Relaxed crystal structures

ErPdSn (Pnma), relaxed in r2SCAN:
{"group": "Pnma", "cell": {"a": 7.122, "b": 4.599, "c": 7.888}, "sites": [["Er", "4c", 0.0091, 0.25, 0.2078], ["Pd", "4c", 0.296, 0.25, 0.918], ["Sn", "4c", 0.1971, 0.25, 0.5889]]}

ErSnTe (P4/nmm), relaxed in r2SCAN:
{"group": "P4/nmm", "origin": 2, "cell": {"a": 4.183, "c": 9.458}, "sites": [["Sn", "2a", 0.75, 0.25, 0], ["Er", "2c", 0.25, 0.25, 0.2801], ["Te", "2c", 0.25, 0.25, 0.6221]]}

Er2Sn2SiTe (Cmcm), relaxed in r2SCAN:
{"group": "Cmcm", "cell": {"a": 4.206, "b": 35.052, "c": 4.065}, "sites": [["Er", "4c", 0, 0.0431, 0.25], ["Er", "4c", 0, 0.3102, 0.25], ["Si", "4c", 0, 0.4797, 0.25], ["Sn", "4c", 0, 0.6144, 0.25], ["Sn", "4c", 0, 0.884, 0.25], ["Te", "4c", 0, 0.2165, 0.25]]}

ErSnTe (P4/nmm), relaxed in PBEsol:
{"group": "P4/nmm", "origin": 2, "cell": {"a": 4.139, "c": 9.213}, "sites": [["Sn", "2a", 0.75, 0.25, 0], ["Er", "2c", 0.25, 0.25, 0.2781], ["Te", "2c", 0.25, 0.25, 0.6235]]}

Er2RuSn2SiTe (P4/nmm), relaxed in r2SCAN:
{"group": "P4/nmm", "origin": 2, "cell": {"a": 4.187, "c": 18.859}, "sites": [["Ru", "2a", 0.75, 0.25, 0], ["Si", "2c", 0.25, 0.25, 0.0595], ["Er", "2c", 0.25, 0.25, 0.8843], ["Sn", "4f", 0.75, 0.25, 0.2507], ["Er", "2c", 0.25, 0.25, 0.3903], ["Te", "2c", 0.25, 0.25, 0.5618]]}

Er2NiRuSn2SiTe (P4/nmm), relaxed in r2SCAN:
{"group": "P4/nmm", "origin": 2, "cell": {"a": 4.222, "c": 18.967}, "sites": [["Ru", "2a", 0.75, 0.25, 0], ["Si", "2c", 0.25, 0.25, 0.0593], ["Ni", "2c", 0.25, 0.25, 0.1767], ["Er", "2c", 0.25, 0.25, 0.8841], ["Sn", "4f", 0.75, 0.25, 0.2564], ["Er", "2c", 0.25, 0.25, 0.3914], ["Te", "2c", 0.25, 0.25, 0.5605]]}

Er5Ni2Ru4Sn4Si4Te2 (I4/mmm), relaxed in r2SCAN:
{"group": "I4/mmm", "cell": {"a": 4.197, "c": 47.548}, "sites": [["Er", "2a", 0, 0, 0], ["Si", "4e", 0, 0, 0.4739], ["Ru", "8g", 0, 0.5, 0.0489], ["Si", "4e", 0, 0, 0.0729], ["Er", "4e", 0, 0, 0.4037], ["Ni", "4e", 0, 0, 0.1198], ["Sn", "8g", 0, 0.5, 0.1523], ["Er", "4e", 0, 0, 0.2064], ["Te", "4e", 0, 0, 0.2742]]}
